Relaxed structures: P213 PtAl(111) on R-3m Sb(0001)

3 cells of PtAl(111) on 7 of Sb(0001), with [1-21] along [41-50]; the film is strained by −4.0% and −4.0% in the plane and +4.2% along its normal. The learned potential PET-MAD placed the film on the substrate, for up to three pairs of terminations. DFT then relaxed up to 6 Å on each side of the interface, with the rest of the substrate held and the rest of the film rigid, and the same atoms of each slab alone.

The interface (60 Al, 60 Pt and 56 Sb atoms), relaxed in r2SCAN+rVV10:
176
Lattice="-2.1648 11.2488 0 -8.6593 -7.4992 0 0 0 40.96" pbc="T T F"
Sb -8.659 -7.494 6.584
Sb -6.494 -3.744 6.584
Sb -8.659 0.005 6.584
Sb -4.329 0.005 6.584
Sb -6.494 3.755 6.584
Sb -2.164 3.755 6.584
Sb -4.329 7.504 6.584
Sb -8.656 -2.495 8.085
Sb -4.327 -2.495 8.085
Sb -6.492 1.255 8.085
Sb -2.162 1.255 8.085
Sb -8.656 5.004 8.085
Sb -4.327 5.004 8.085
Sb -2.162 8.754 8.085
Sb -8.654 -4.996 10.405
Sb -6.49 -1.246 10.405
Sb -2.16 -1.246 10.405
Sb -8.654 2.503 10.405
Sb -4.325 2.503 10.405
Sb -6.49 6.253 10.405
Sb -2.16 6.253 10.405
Sb -6.495 -3.75 11.894
Sb -8.659 0 11.894
Sb -4.33 0 11.894
Sb 0 0 11.894
Sb -6.495 3.75 11.894
Sb -2.165 3.75 11.894
Sb -4.33 7.499 11.894
Sb -8.659 -2.5 14.156
Sb -4.33 -2.5 14.156
Sb -6.495 1.25 14.156
Sb -2.165 1.25 14.156
Sb -8.659 5 14.156
Sb -4.33 5 14.156
Sb -2.165 8.749 14.156
Sb -8.659 -5.007 15.668
Sb -6.497 -1.25 15.707
Sb -2.209 -1.225 15.696
Sb -8.652 2.494 15.711
Sb -4.333 2.496 15.705
Sb -6.499 6.201 15.694
Sb -2.124 6.27 15.687
Sb -4.335 7.504 17.653
Sb -8.491 -0.15 17.892
Sb -4.253 0.233 17.928
Sb -6.722 3.676 17.899
Sb -2.184 10.736 18.131
Sb -6.054 -3.528 18.158
Sb -2.599 4.017 18.155
Sb -8.581 -2.792 19.095
Sb -1.92 1.481 19.098
Sb -8.963 5.056 19.117
Sb -3.517 -2.11 19.649
Sb -5.083 5.505 19.648
Sb -2.221 7.856 19.642
Sb -6.487 1.256 19.779
Pt -5.784 -2.558 20.813
Pt -10.136 2.539 20.821
Pt -3.554 3.769 20.819
Al -9.298 -1.219 21.239
Al -2.945 0.063 21.235
Al -7.225 4.93 21.246
Pt -7.453 -6.091 21.789
Pt -8.308 -3.414 21.752
Pt -1.535 2.016 21.754
Pt -8.054 0.763 21.939
Pt -6.127 2.865 21.943
Pt -3.047 6.463 21.883
Pt -5.855 6.921 21.891
Pt -4.066 9.132 21.878
Pt -5.276 0.139 21.952
Al -6.102 -4.149 22.779
Al -4.25 -1.991 22.844
Al -7.025 -1.454 22.808
Al -0.552 -0.128 22.775
Al -3.877 2.149 22.815
Al -8.565 3.062 22.817
Al -2 4.296 22.775
Al -4.803 4.824 22.848
Al -1.762 8.431 22.844
Pt -9.383 -1.24 23.81
Pt -2.891 0 23.813
Pt -7.21 5.008 23.813
Al -8.66 -4.986 23.863
Al -4.33 7.508 23.932
Al -6.497 1.26 23.987
Pt -4.543 -3.583 24.833
Pt -7.338 -3.035 24.821
Pt -5.464 -0.879 24.847
Pt -2.352 2.675 24.826
Pt -5.158 3.217 24.846
Pt -9.794 4.141 24.816
Pt -3.281 5.372 24.829
Pt -3 9.482 24.824
Pt -8.861 1.435 24.852
Al -6.316 -5.152 25.785
Al -3.205 -1.629 25.792
Al -7.813 -0.702 25.796
Al -1.311 0.556 25.785
Al -4.139 1.096 25.793
Al -7.534 3.38 25.792
Al -1.034 4.623 25.784
Al -5.637 5.551 25.792
Al -1.982 7.353 25.791
Pt -8.661 -4.987 26.688
Pt -6.497 1.262 26.688
Pt -4.332 7.511 26.688
Al -5.774 -2.49 26.885
Al -10.104 2.51 26.885
Al -3.609 3.76 26.885
Pt -8.141 -2.34 27.78
Pt -1.646 -1.09 27.78
Pt -4.46 -0.513 27.779
Pt -9.051 0.385 27.783
Pt -2.556 1.635 27.783
Pt -5.976 3.909 27.78
Pt -8.79 4.487 27.779
Pt -2.295 5.737 27.779
Pt -6.886 6.635 27.783
Al -7.082 -4.453 28.714
Al -3.421 -2.638 28.713
Al -6.821 -0.375 28.712
Al -0.326 0.875 28.712
Al -4.917 1.797 28.714
Al -7.75 2.361 28.713
Al -1.256 3.611 28.713
Al -4.656 5.874 28.712
Al -2.752 8.046 28.714
Pt -5.775 -2.489 29.608
Pt -10.105 2.511 29.608
Pt -3.61 3.761 29.608
Al -9.38 -1.239 29.813
Al -2.886 0.011 29.813
Al -7.216 5.011 29.813
Pt -7.437 -6.079 30.703
Pt -8.329 -3.385 30.707
Pt -5.272 0.17 30.703
Pt -8.052 0.747 30.705
Pt -1.557 1.996 30.705
Pt -6.165 2.864 30.707
Pt -3.107 6.419 30.703
Pt -5.887 6.996 30.705
Pt -4 9.114 30.707
Al -6.098 -4.102 31.642
Al -4.216 -1.962 31.643
Al -7.009 -1.403 31.643
Al -0.515 -0.153 31.643
Al -3.933 2.148 31.642
Al -8.546 3.037 31.643
Al -2.052 4.287 31.643
Al -4.844 4.846 31.643
Al -1.768 8.397 31.642
Pt -9.383 -1.239 32.419
Pt -2.888 0.011 32.419
Pt -7.218 5.01 32.419
Al -8.659 -4.99 32.825
Al -6.495 1.259 32.825
Al -4.33 7.508 32.825
Pt -4.565 -3.62 33.711
Pt -7.355 -2.969 33.712
Pt -5.4 -0.88 33.713
Pt -8.895 1.379 33.711
Pt -2.4 2.629 33.711
Pt -5.191 3.28 33.712
Pt -9.729 4.12 33.713
Pt -3.235 5.37 33.713
Pt -3.026 9.529 33.712
Al -6.412 -5.127 34.46
Al -3.175 -1.723 34.462
Al -7.739 -0.623 34.467
Al -1.245 0.627 34.467
Al -4.248 1.122 34.46
Al -7.505 3.277 34.462
Al -1.01 4.527 34.462
Al -5.575 5.626 34.467
Al -2.083 7.372 34.46

The strained slab of P213 PtAl(111) alone (60 Al and 60 Pt atoms), relaxed in r2SCAN+rVV10:
120
Lattice="-2.1648 11.2488 0 -8.6593 -7.4992 0 0 0 26.88" pbc="T T F"
Pt -5.753 -2.484 6.715
Pt -10.082 2.516 6.715
Pt -3.588 3.765 6.715
Al -9.363 -1.24 6.799
Al -2.868 0.01 6.799
Al -7.198 5.009 6.799
Pt -7.387 -6.048 7.545
Pt -5.222 0.201 7.544
Pt -8.024 0.708 7.523
Pt -1.529 1.958 7.523
Pt -3.057 6.451 7.544
Pt -5.859 6.958 7.523
Pt -8.346 -3.374 7.553
Pt -6.181 2.876 7.553
Pt -4.017 9.125 7.553
Al -6.073 -4.14 8.484
Al -4.167 -1.951 8.491
Al -7.028 -1.377 8.482
Al -0.534 -0.127 8.482
Al -3.908 2.109 8.484
Al -8.496 3.048 8.491
Al -2.002 4.298 8.491
Al -4.864 4.873 8.482
Al -1.744 8.359 8.484
Pt -9.37 -1.25 9.485
Pt -2.876 0 9.484
Pt -7.205 4.999 9.484
Al -8.65 -4.993 9.593
Al -6.486 1.256 9.593
Al -4.321 7.505 9.593
Pt -4.514 -3.579 10.507
Pt -7.313 -3.033 10.493
Pt -5.448 -0.873 10.496
Pt -8.843 1.421 10.507
Pt -2.349 2.671 10.507
Pt -5.148 3.216 10.493
Pt -9.778 4.126 10.496
Pt -3.283 5.376 10.496
Pt -2.983 9.465 10.493
Al -6.301 -5.153 11.459
Al -3.192 -1.626 11.462
Al -7.795 -0.701 11.461
Al -1.301 0.549 11.461
Al -4.136 1.096 11.459
Al -7.522 3.373 11.462
Al -1.027 4.623 11.462
Al -5.631 5.548 11.461
Al -1.971 7.345 11.459
Pt -8.654 -4.989 12.358
Pt -6.489 1.261 12.358
Pt -4.324 7.51 12.358
Al -5.766 -2.491 12.555
Al -10.096 2.508 12.555
Al -3.602 3.758 12.555
Pt -4.453 -0.514 13.45
Pt -8.782 4.486 13.45
Pt -2.288 5.735 13.45
Pt -8.133 -2.341 13.451
Pt -1.639 -1.091 13.451
Pt -9.043 0.384 13.453
Pt -2.549 1.634 13.453
Pt -5.968 3.908 13.451
Pt -6.878 6.633 13.453
Al -7.074 -4.454 14.384
Al -3.413 -2.639 14.383
Al -6.813 -0.376 14.383
Al -0.319 0.874 14.383
Al -4.909 1.796 14.384
Al -7.743 2.36 14.383
Al -1.248 3.61 14.383
Al -4.649 5.873 14.383
Al -2.744 8.045 14.384
Pt -5.768 -2.49 15.279
Pt -10.097 2.51 15.279
Pt -3.603 3.76 15.279
Al -9.373 -1.24 15.483
Al -2.878 0.01 15.483
Al -7.208 5.009 15.483
Pt -7.429 -6.081 16.373
Pt -8.322 -3.386 16.378
Pt -5.264 0.169 16.373
Pt -8.044 0.745 16.376
Pt -1.549 1.995 16.376
Pt -6.157 2.863 16.378
Pt -3.099 6.418 16.373
Pt -5.879 6.995 16.376
Pt -3.992 9.112 16.378
Al -6.09 -4.103 17.312
Al -4.209 -1.963 17.313
Al -7.002 -1.404 17.314
Al -0.507 -0.154 17.314
Al -3.925 2.146 17.312
Al -8.539 3.036 17.313
Al -2.044 4.286 17.313
Al -4.837 4.845 17.314
Al -1.76 8.396 17.312
Pt -9.375 -1.24 18.09
Pt -2.881 0.01 18.09
Pt -7.21 5.009 18.09
Al -8.652 -4.991 18.495
Al -6.487 1.258 18.495
Al -4.322 7.507 18.495
Pt -4.558 -3.621 19.382
Pt -7.348 -2.971 19.383
Pt -5.392 -0.881 19.384
Pt -8.887 1.378 19.382
Pt -2.393 2.628 19.382
Pt -5.183 3.279 19.383
Pt -9.722 4.119 19.384
Pt -3.227 5.368 19.384
Pt -3.018 9.528 19.383
Al -6.405 -5.128 20.131
Al -3.167 -1.724 20.132
Al -7.732 -0.624 20.137
Al -1.237 0.626 20.137
Al -4.24 1.121 20.131
Al -7.497 3.276 20.132
Al -1.002 4.526 20.132
Al -5.567 5.625 20.137
Al -2.075 7.37 20.131

The interface (60 Al, 60 Pt and 56 Sb atoms), relaxed in r2SCAN+rVV10:
176
Lattice="-2.1648 11.2488 0 -8.6593 -7.4992 0 0 0 43.2" pbc="T T F"
Sb -8.659 -7.494 7.303
Sb -6.494 -3.744 7.303
Sb -8.659 0.005 7.303
Sb -4.329 0.005 7.303
Sb -6.494 3.755 7.303
Sb -2.164 3.755 7.303
Sb -4.329 7.504 7.303
Sb -8.656 -2.495 8.804
Sb -4.327 -2.495 8.804
Sb -6.492 1.255 8.804
Sb -2.162 1.255 8.804
Sb -8.656 5.004 8.804
Sb -4.327 5.004 8.804
Sb -2.162 8.754 8.804
Sb -8.654 -4.996 11.124
Sb -6.49 -1.246 11.124
Sb -2.16 -1.246 11.124
Sb -8.654 2.503 11.124
Sb -4.325 2.503 11.124
Sb -6.49 6.253 11.124
Sb -2.16 6.253 11.124
Sb -6.495 -3.75 12.614
Sb -8.659 0 12.614
Sb -4.33 0 12.614
Sb 0 0 12.614
Sb -6.495 3.75 12.614
Sb -2.165 3.75 12.614
Sb -4.33 7.499 12.614
Sb -8.659 -2.5 14.876
Sb -4.33 -2.5 14.876
Sb -6.495 1.25 14.876
Sb -2.165 1.25 14.876
Sb -8.659 5 14.876
Sb -4.33 5 14.876
Sb -2.165 8.749 14.876
Sb -8.695 -4.976 16.416
Sb -6.5 -1.255 16.396
Sb -2.172 -1.291 16.408
Sb -8.627 2.51 16.41
Sb -4.331 2.479 16.396
Sb -6.51 6.255 16.391
Sb -2.156 6.256 16.41
Sb -0.008 0.006 18.38
Sb -2.277 3.587 18.486
Sb -6.605 3.911 18.487
Sb -4.149 7.504 18.477
Sb -6.619 -3.594 19.621
Sb -4.415 -0.182 19.633
Sb -8.488 0.024 19.628
Sb -1.964 1.239 20.08
Sb -8.789 4.824 20.08
Sb -2.278 8.944 20.079
Sb -4.345 5.005 20.226
Sb -3.975 -3.209 20.546
Sb -9.464 -2.465 20.546
Sb -6.075 1.916 20.539
Pt -7.22 -2.776 22.145
Pt -4.808 -1.099 22.16
Pt -7.484 0.154 22.153
Pt -5.024 3.448 22.398
Pt -2.66 5.194 22.396
Pt -5.355 6.365 22.403
Pt -1.048 1.341 22.483
Pt -9.173 3.985 22.482
Pt -2.82 9.688 22.482
Al -7.515 -4.996 23.177
Al -2.748 -0.235 23.192
Al -9.264 1.504 23.186
Al -2.85 2.75 23.25
Al -5.064 -3.455 23.284
Al -9.142 -1.398 23.278
Al -5.326 1.11 23.278
Al -7.049 4.838 23.257
Al -3.143 7.422 23.25
Pt -2.909 -2.517 24.155
Al -6.516 -1.25 24.242
Pt -7.21 2.508 24.155
Pt -0.753 3.771 24.154
Al -0.02 0.003 24.418
Al -4.348 5.002 24.412
Pt -6.702 -3.61 25.234
Pt -4.377 -0.243 25.227
Pt -8.455 0.099 25.237
Pt -1.992 1.33 25.288
Pt -4.522 2.621 25.254
Pt -8.703 4.794 25.277
Pt -2.197 6.029 25.255
Pt -6.313 6.345 25.271
Pt -2.344 8.871 25.276
Al -8.513 -5.138 26.187
Al -4.571 -2.573 26.181
Al -8.633 -2.27 26.18
Al -2.145 -1.039 26.184
Al -6.335 1.097 26.182
Al -8.881 2.429 26.186
Al -2.397 3.674 26.189
Al -6.474 3.97 26.187
Al -4.171 7.354 26.19
Pt -6.518 -1.249 27.068
Pt -0.024 0 27.103
Pt -4.353 4.999 27.102
Al -5.805 -4.992 27.29
Al -3.639 1.239 27.288
Al -1.457 7.501 27.288
Pt -7.749 -3.653 28.187
Pt -3.823 -1.117 28.186
Pt -7.985 1.017 28.189
Pt -1.491 2.267 28.189
Pt -5.584 2.596 28.187
Pt -8.152 3.883 28.186
Pt -1.658 5.133 28.186
Pt -5.82 7.267 28.189
Pt -3.419 8.845 28.187
Al -7.928 -6.014 29.119
Al -5.61 -2.649 29.12
Al -8.186 -1.34 29.119
Al -1.691 -0.09 29.119
Al -5.763 0.235 29.119
Al -9.94 2.351 29.12
Al -3.445 3.601 29.12
Al -6.021 4.91 29.119
Al -3.598 6.485 29.119
Pt -5.799 -5.001 30.024
Pt -3.634 1.248 30.024
Pt -1.469 7.498 30.024
Al -2.91 -2.5 30.222
Al -7.24 2.499 30.222
Al -0.745 3.749 30.222
Pt -7.259 -2.721 31.116
Pt -4.875 -1.155 31.114
Pt -7.425 0.125 31.117
Pt -0.93 1.375 31.117
Pt -5.095 3.528 31.116
Pt -9.204 3.845 31.114
Pt -2.71 5.095 31.114
Pt -5.26 6.374 31.117
Pt -2.93 9.778 31.116
Al -7.452 -5.084 32.034
Al -5.044 -3.526 32.033
Al -9.23 -1.39 32.034
Al -2.735 -0.14 32.034
Al -5.287 1.166 32.034
Al -9.374 1.473 32.033
Al -2.88 2.723 32.033
Al -7.065 4.859 32.034
Al -3.122 7.415 32.034
Pt -2.911 -2.5 32.87
Pt -7.241 2.5 32.87
Pt -0.746 3.75 32.87
Al -6.519 -1.251 33.151
Al -0.024 -0.001 33.151
Al -4.354 4.998 33.151
Pt -6.752 -3.658 34.054
Pt -4.318 -0.245 34.058
Pt -8.488 0.156 34.056
Pt -1.994 1.406 34.056
Pt -4.588 2.591 34.054
Pt -8.648 4.755 34.058
Pt -2.153 6.005 34.058
Pt -6.323 6.405 34.056
Pt -2.423 8.84 34.054
Al -8.558 -5.129 35.041
Al -4.531 -2.543 35.032
Al -8.636 -2.323 35.033
Al -2.141 -1.073 35.033
Al -6.393 1.12 35.041
Al -8.86 2.456 35.032
Al -2.366 3.706 35.032
Al -6.471 3.926 35.033
Al -4.228 7.37 35.041
Pt -6.519 -1.253 35.635
Pt -0.025 -0.003 35.635
Pt -4.355 4.996 35.635
Al -5.8 -4.997 35.972
Al -3.635 1.253 35.972
Al -1.47 7.502 35.972

The strained slab of P213 PtAl(111) alone (60 Al and 60 Pt atoms), relaxed in r2SCAN+rVV10:
120
Lattice="-2.1648 11.2488 0 -8.6593 -7.4992 0 0 0 26.88" pbc="T T F"
Pt -7.199 -2.68 6.71
Pt -4.928 -1.108 6.719
Pt -7.428 0.07 6.716
Pt -0.933 1.32 6.716
Pt -5.034 3.569 6.71
Pt -9.258 3.891 6.719
Pt -2.764 5.141 6.719
Pt -5.263 6.319 6.716
Pt -2.869 9.818 6.71
Al -7.449 -5.021 7.331
Al -5 -3.546 7.345
Al -9.268 -1.407 7.343
Al -2.774 -0.157 7.343
Al -5.284 1.228 7.331
Al -9.33 1.454 7.345
Al -2.835 2.704 7.345
Al -7.104 4.842 7.343
Al -3.12 7.477 7.331
Pt -2.908 -2.495 8.293
Pt -7.238 2.504 8.293
Pt -0.743 3.754 8.293
Al -6.513 -1.249 8.628
Al -0.019 0.001 8.628
Al -4.349 5 8.628
Pt -6.683 -3.644 9.486
Pt -4.355 -0.209 9.486
Pt -8.492 0.094 9.499
Pt -1.997 1.344 9.499
Pt -4.519 2.606 9.486
Pt -8.684 4.79 9.486
Pt -2.19 6.04 9.486
Pt -6.327 6.343 9.499
Pt -2.354 8.855 9.486
Al -8.514 -5.135 10.368
Al -4.548 -2.57 10.367
Al -8.642 -2.295 10.369
Al -2.147 -1.045 10.369
Al -6.35 1.115 10.368
Al -8.878 2.429 10.367
Al -2.384 3.679 10.367
Al -6.477 3.955 10.369
Al -4.185 7.364 10.368
Pt -6.519 -1.245 11.285
Pt -0.024 0.005 11.285
Pt -4.354 5.005 11.285
Al -5.803 -4.996 11.506
Al -3.638 1.253 11.506
Al -1.473 7.502 11.506
Pt -7.75 -3.65 12.385
Pt -3.824 -1.113 12.384
Pt -7.986 1.021 12.388
Pt -1.492 2.271 12.388
Pt -5.585 2.599 12.385
Pt -8.154 3.886 12.384
Pt -1.659 5.136 12.384
Pt -5.822 7.27 12.388
Pt -3.421 8.848 12.385
Al -7.929 -6.011 13.317
Al -5.611 -2.646 13.319
Al -8.187 -1.337 13.318
Al -1.692 -0.087 13.318
Al -5.764 0.239 13.317
Al -9.941 2.354 13.319
Al -3.446 3.604 13.319
Al -6.022 4.913 13.318
Al -3.599 6.488 13.317
Pt -5.8 -4.998 14.223
Pt -3.635 1.251 14.223
Pt -1.471 7.501 14.223
Al -2.912 -2.497 14.42
Al -7.241 2.502 14.42
Al -0.747 3.752 14.42
Pt -7.261 -2.718 15.315
Pt -4.876 -1.152 15.313
Pt -7.426 0.128 15.315
Pt -0.932 1.378 15.315
Pt -5.096 3.531 15.315
Pt -9.206 3.848 15.313
Pt -2.711 5.098 15.313
Pt -5.261 6.377 15.315
Pt -2.931 9.781 15.315
Al -7.453 -5.08 16.233
Al -5.046 -3.523 16.232
Al -9.231 -1.387 16.233
Al -2.736 -0.137 16.233
Al -5.288 1.169 16.233
Al -9.375 1.476 16.232
Al -2.881 2.726 16.232
Al -7.066 4.862 16.233
Al -3.123 7.418 16.233
Pt -2.913 -2.497 17.069
Pt -7.242 2.503 17.069
Pt -0.748 3.753 17.069
Al -6.52 -1.248 17.35
Al -0.026 0.002 17.35
Al -4.355 5.001 17.35
Pt -6.754 -3.655 18.253
Pt -4.319 -0.242 18.257
Pt -8.489 0.159 18.255
Pt -1.995 1.409 18.255
Pt -4.589 2.594 18.253
Pt -8.649 4.758 18.257
Pt -2.155 6.008 18.257
Pt -6.325 6.408 18.255
Pt -2.424 8.843 18.253
Al -8.559 -5.126 19.239
Al -4.532 -2.54 19.231
Al -8.637 -2.32 19.232
Al -2.142 -1.07 19.232
Al -6.394 1.124 19.239
Al -8.862 2.459 19.231
Al -2.367 3.709 19.231
Al -6.472 3.929 19.232
Al -4.229 7.373 19.239
Pt -6.521 -1.25 19.834
Pt -0.026 0 19.834
Pt -4.356 5 19.834
Al -5.801 -4.994 20.171
Al -3.637 1.256 20.171
Al -1.472 7.505 20.171

The interface (60 Al, 60 Pt and 56 Sb atoms), relaxed in r2SCAN+rVV10:
176
Lattice="-2.1648 11.2488 0 -8.6593 -7.4992 0 0 0 43.2" pbc="T T F"
Sb -8.659 -7.494 7.381
Sb -6.494 -3.744 7.381
Sb -8.659 0.005 7.381
Sb -4.329 0.005 7.381
Sb -6.494 3.755 7.381
Sb -2.164 3.755 7.381
Sb -4.329 7.504 7.381
Sb -8.656 -2.495 8.882
Sb -4.327 -2.495 8.882
Sb -6.492 1.255 8.882
Sb -2.162 1.255 8.882
Sb -8.656 5.004 8.882
Sb -4.327 5.004 8.882
Sb -2.162 8.754 8.882
Sb -8.654 -4.996 11.202
Sb -6.49 -1.246 11.202
Sb -2.16 -1.246 11.202
Sb -8.654 2.503 11.202
Sb -4.325 2.503 11.202
Sb -6.49 6.253 11.202
Sb -2.16 6.253 11.202
Sb -6.495 -3.75 12.691
Sb -8.659 0 12.691
Sb -4.33 0 12.691
Sb 0 0 12.691
Sb -6.495 3.75 12.691
Sb -2.165 3.75 12.691
Sb -4.33 7.499 12.691
Sb -8.659 -2.5 14.954
Sb -4.33 -2.5 14.954
Sb -6.495 1.25 14.954
Sb -2.165 1.25 14.954
Sb -8.659 5 14.954
Sb -4.33 5 14.954
Sb -2.165 8.749 14.954
Sb -8.663 -4.998 16.488
Sb -6.489 -1.269 16.471
Sb -2.157 -1.236 16.473
Sb -8.66 2.492 16.485
Sb -4.347 2.503 16.482
Sb -6.49 6.247 16.487
Sb -2.166 6.251 16.473
Sb -8.554 -0.778 18.836
Sb -4.333 0.001 18.776
Sb -2.899 4.066 18.851
Sb -3.726 7.975 18.851
Sb -5.846 -3.522 20.124
Sb -0.567 0.366 20.061
Sb -6.628 3.069 20.099
Sb -9.098 -3.182 20.27
Sb -10.021 1.192 20.279
Sb -4.746 5.723 20.272
Sb -3.432 -2.003 20.595
Sb -6.528 0.212 20.586
Sb -3.036 1.798 20.584
Sb -8.709 4.98 20.757
Al -7.162 -2.443 22.212
Al -5.05 3.651 22.21
Al -2.999 10.018 22.213
Pt -9.603 -2.391 22.795
Pt -3.784 5.738 22.778
Pt -1.825 7.873 22.785
Pt -8.126 -6.725 22.907
Pt -6.106 -4.632 22.895
Pt -7.473 3.815 22.901
Pt -3.152 -1.17 23.049
Pt -5.949 -0.458 23.028
Pt -3.935 1.611 23.021
Al -8.563 -4.428 23.79
Al -8.318 -0.402 23.816
Al -9.244 2.292 23.787
Al -2.71 3.63 23.816
Al -6.065 5.85 23.787
Al -4.189 7.993 23.825
Al -4.893 -2.692 23.888
Al -1.757 0.869 23.898
Al -6.402 1.796 23.893
Pt -7.246 -2.508 24.827
Pt -5.069 3.745 24.823
Pt -2.906 9.981 24.825
Al -8.689 4.991 24.931
Al -2.195 6.242 24.864
Al -4.354 -0.002 25.031
Pt -9.524 0.696 25.835
Pt -1.155 4.121 25.835
Pt -4.546 6.406 25.848
Pt -8.868 -6.081 25.88
Pt -5.195 -4.314 25.863
Pt -3.309 -2.152 25.893
Pt -6.733 0.16 25.898
Pt -3.017 1.969 25.893
Pt -7.661 2.875 25.866
Al -7.565 -4.127 26.812
Al -5.672 -1.974 26.815
Al -8.508 -1.421 26.803
Al -1.994 -0.166 26.814
Al -5.398 2.118 26.816
Al -10.003 3.024 26.808
Al -3.5 4.295 26.803
Al -6.321 4.833 26.81
Al -3.22 8.352 26.805
Pt -4.359 -0.007 27.711
Pt -8.689 4.996 27.691
Pt -2.193 6.245 27.688
Al -7.963 1.247 27.907
Al -1.469 2.497 27.907
Al -5.798 7.496 27.907
Pt -6 -3.603 28.803
Pt -8.814 -3.025 28.802
Pt -2.32 -1.775 28.802
Pt -6.91 -0.877 28.805
Pt -0.416 0.372 28.805
Pt -10.33 1.397 28.803
Pt -3.836 2.647 28.803
Pt -6.649 3.224 28.802
Pt -4.746 5.372 28.805
Al -7.775 -5.151 29.735
Al -4.681 -1.638 29.735
Al -9.271 -0.716 29.737
Al -2.776 0.534 29.737
Al -5.61 1.099 29.735
Al -9.01 3.362 29.735
Al -2.516 4.612 29.735
Al -7.106 5.533 29.737
Al -3.445 7.348 29.735
Pt -7.964 1.249 30.641
Pt -1.47 2.499 30.641
Pt -5.799 7.499 30.641
Al -7.242 -2.503 30.838
Al -5.077 3.747 30.838
Al -2.912 9.996 30.838
Pt -8.08 -6.773 31.727
Pt -6.194 -4.641 31.727
Pt -9.619 -2.342 31.725
Pt -3.124 -1.092 31.725
Pt -5.915 -0.523 31.727
Pt -4.029 1.609 31.727
Pt -7.454 3.908 31.725
Pt -3.751 5.726 31.727
Pt -1.864 7.858 31.727
Al -8.57 -4.463 32.664
Al -4.88 -2.671 32.665
Al -8.278 -0.371 32.665
Al -1.784 0.879 32.665
Al -6.405 1.787 32.664
Al -9.21 2.329 32.665
Al -2.716 3.579 32.665
Al -6.113 5.878 32.665
Al -4.24 8.036 32.664
Pt -7.242 -2.502 33.488
Pt -5.077 3.748 33.488
Pt -2.913 9.997 33.488
Al -4.355 -0.002 33.744
Al -8.684 4.997 33.744
Al -2.19 6.247 33.744
Pt -5.195 -4.21 34.678
Pt -3.248 -2.171 34.677
Pt -6.785 0.122 34.677
Pt -9.525 0.79 34.678
Pt -0.291 1.372 34.677
Pt -3.031 2.04 34.678
Pt -7.578 2.828 34.677
Pt -1.083 4.078 34.677
Pt -4.62 6.372 34.677
Al -7.57 -4.141 35.609
Al -5.659 -1.969 35.612
Al -8.498 -1.403 35.603
Al -2.004 -0.153 35.603
Al -5.405 2.108 35.609
Al -9.989 3.031 35.612
Al -3.494 4.281 35.612
Al -6.333 4.846 35.603
Al -3.24 8.357 35.609
Pt -4.352 -0.003 36.185
Pt -8.681 4.997 36.185
Pt -2.187 6.246 36.185

The strained slab of P213 PtAl(111) alone (60 Al and 60 Pt atoms), relaxed in r2SCAN+rVV10:
120
Lattice="-2.1648 11.2488 0 -8.6593 -7.4992 0 0 0 28" pbc="T T F"
Al -7.216 -2.527 7.033
Al -5.053 3.724 7.034
Al -2.892 9.972 7.034
Pt -8.041 -6.812 7.788
Pt -6.19 -4.679 7.783
Pt -9.581 -2.337 7.797
Pt -3.089 -1.092 7.804
Pt -5.874 -0.562 7.788
Pt -4.025 1.571 7.784
Pt -7.416 3.909 7.801
Pt -3.711 5.689 7.79
Pt -1.862 7.823 7.795
Al -8.562 -4.477 8.571
Al -4.857 -2.721 8.568
Al -8.225 -0.384 8.577
Al -1.733 0.865 8.585
Al -6.395 1.771 8.581
Al -9.182 2.282 8.565
Al -2.69 3.53 8.559
Al -6.063 5.865 8.586
Al -4.236 8.021 8.584
Pt -7.211 -2.532 9.672
Pt -5.043 3.72 9.673
Pt -2.875 9.967 9.67
Al -4.331 -0.023 9.808
Al -8.662 4.976 9.807
Al -2.167 6.221 9.809
Pt -8.854 -6.103 10.679
Pt -5.15 -4.314 10.664
Pt -3.293 -2.16 10.663
Pt -6.69 0.148 10.679
Pt -9.477 0.684 10.658
Pt -2.982 1.936 10.66
Pt -7.622 2.84 10.663
Pt -1.128 4.086 10.657
Pt -4.525 6.397 10.682
Al -7.534 -4.156 11.63
Al -5.639 -1.985 11.629
Al -8.47 -1.434 11.626
Al -1.974 -0.184 11.624
Al -5.366 2.093 11.628
Al -9.966 3.012 11.63
Al -3.472 4.262 11.63
Al -6.305 4.815 11.627
Al -3.201 8.344 11.628
Pt -4.332 -0.023 12.523
Pt -8.662 4.977 12.523
Pt -2.168 6.227 12.523
Al -7.938 1.227 12.723
Al -1.444 2.477 12.723
Al -5.773 7.476 12.723
Pt -5.975 -3.623 13.618
Pt -8.789 -3.045 13.617
Pt -2.295 -1.796 13.617
Pt -6.885 -0.898 13.621
Pt -0.391 0.352 13.621
Pt -10.305 1.376 13.618
Pt -3.81 2.626 13.618
Pt -6.624 3.204 13.617
Pt -4.721 5.352 13.621
Al -7.75 -5.171 14.551
Al -4.655 -1.658 14.55
Al -9.246 -0.736 14.552
Al -2.751 0.514 14.552
Al -5.585 1.079 14.551
Al -8.985 3.342 14.55
Al -2.491 4.592 14.55
Al -7.081 5.513 14.552
Al -3.42 7.328 14.551
Pt -7.939 1.229 15.456
Pt -1.445 2.479 15.456
Pt -5.774 7.478 15.456
Al -7.216 -2.523 15.653
Al -5.052 3.726 15.653
Al -2.887 9.976 15.653
Pt -8.055 -6.793 16.542
Pt -6.169 -4.661 16.543
Pt -9.594 -2.362 16.54
Pt -3.099 -1.112 16.54
Pt -5.89 -0.543 16.542
Pt -4.004 1.588 16.543
Pt -7.429 3.887 16.54
Pt -3.725 5.706 16.542
Pt -1.839 7.838 16.543
Al -8.545 -4.483 17.48
Al -4.855 -2.691 17.48
Al -8.253 -0.391 17.48
Al -1.758 0.859 17.48
Al -6.38 1.766 17.48
Al -9.185 2.309 17.48
Al -2.69 3.558 17.48
Al -6.088 5.858 17.48
Al -4.215 8.016 17.48
Pt -7.217 -2.522 18.304
Pt -5.052 3.728 18.304
Pt -2.887 9.977 18.304
Al -4.33 -0.022 18.559
Al -8.659 4.977 18.559
Al -2.165 6.227 18.559
Pt -5.17 -4.23 19.493
Pt -3.223 -2.192 19.493
Pt -6.76 0.102 19.492
Pt -9.5 0.77 19.493
Pt -0.266 1.352 19.492
Pt -3.005 2.019 19.493
Pt -7.553 2.808 19.493
Pt -1.058 4.058 19.493
Pt -4.595 6.351 19.492
Al -7.545 -4.162 20.424
Al -5.634 -1.989 20.427
Al -8.473 -1.423 20.418
Al -1.978 -0.173 20.418
Al -5.38 2.088 20.424
Al -9.964 3.011 20.427
Al -3.469 4.261 20.427
Al -6.308 4.826 20.418
Al -3.215 8.337 20.424
Pt -4.327 -0.023 21.001
Pt -8.656 4.976 21.001
Pt -2.162 6.226 21.001
